Relaxed crystal structures

Cu3Se2 (P-421m), relaxed in PBE:
{"group": "P-42_1m", "cell": {"a": 6.379, "c": 4.386}, "sites": [["Cu", "2a", 0, 0, 0], ["Cu", "4e", 0.1456, 0.6456, 0.2392], ["Se", "4e", 0.2696, 0.7696, 0.7344]]}

TiCu (P4/mmm), relaxed in PBE:
{"group": "P4/mmm", "cell": {"a": 2.734, "c": 3.837}, "sites": [["Cu", "1a", 0, 0, 0], ["Ti", "1d", 0.5, 0.5, 0.5]]}

TiCu4 (I4/m), relaxed in PBE:
{"group": "I4/m", "cell": {"a": 5.876, "c": 3.698}, "sites": [["Ti", "2a", 0, 0, 0], ["Cu", "8h", 0.1989, 0.4008, 0]]}

Ir5Cu4Zn (P4/n), relaxed in PBE:
{"group": "P4/n", "origin": 2, "cell": {"a": 6.104, "c": 7.283}, "sites": [["Zn", "2c", 0.25, 0.25, 0.116], ["Cu", "8g", 0.4495, 0.6521, 0.1179], ["Ir", "2c", 0.25, 0.25, 0.6253], ["Ir", "8g", 0.4499, 0.6493, 0.6254]]}

NiIr5Cu4 (P4/n), relaxed in PBE:
{"group": "P4/n", "origin": 2, "cell": {"a": 6.101, "c": 7.111}, "sites": [["Ni", "2c", 0.25, 0.25, 0.123], ["Cu", "8g", 0.4519, 0.6497, 0.1126], ["Ir", "2c", 0.25, 0.25, 0.6283], ["Ir", "8g", 0.4506, 0.6501, 0.6295]]}

NiIr4Cu4Zn (P4/n), no spin, relaxed in PBE:
{"group": "P4/n", "origin": 2, "cell": {"a": 6.016, "c": 7.299}, "sites": [["Zn", "2c", 0.25, 0.25, 0.1159], ["Cu", "8g", 0.4526, 0.6545, 0.121], ["Ni", "2c", 0.25, 0.25, 0.6266], ["Ir", "8g", 0.4517, 0.6493, 0.6242]]}

Ti2OsCu3Al2 (Pn-3m), relaxed in PBE:
{"group": "Pn-3m", "origin": 2, "cell": {"a": 6.07}, "sites": [["Os", "2a", 0.25, 0.25, 0.25], ["Ti", "4b", 0, 0, 0], ["Al", "4c", 0.5, 0.5, 0.5], ["Cu", "6d", 0.25, 0.75, 0.75]]}

Ti2CoCu3Al2 (Pn-3m), relaxed in PBE:
{"group": "Pn-3m", "origin": 2, "cell": {"a": 5.987}, "sites": [["Co", "2a", 0.25, 0.25, 0.25], ["Ti", "4b", 0, 0, 0], ["Al", "4c", 0.5, 0.5, 0.5], ["Cu", "6d", 0.25, 0.75, 0.75]]}

NiPt5Cu4 (P42), relaxed in PBE:
{"group": "P4_2", "cell": {"a": 6.002, "c": 7.717}, "sites": [["Pt", "2a", 0, 0, 0], ["Ni", "2b", 0.5, 0.5, 0.2476], ["Pt", "4d", 0.2134, 0.4035, -0.0017], ["Cu", "4d", 0.5976, 0.1963, -0.001], ["Pt", "4d", 0.6991, 0.8899, 0.2494], ["Cu", "4d", 0.1024, 0.6938, 0.2486]]}

Ni2Ir3Cu5 (P-4), relaxed in PBE:
{"group": "P-4", "cell": {"a": 5.905, "c": 7.247}, "sites": [["Cu", "2g", 0, 0.5, 0.1197], ["Cu", "4h", 0.1992, 0.8929, 0.1179], ["Cu", "4h", 0.5951, 0.6959, 0.1226], ["Ir", "2g", 0, 0.5, 0.6257], ["Ir", "4h", 0.2046, 0.8958, 0.6255], ["Ni", "4h", 0.5975, 0.6976, 0.624]]}
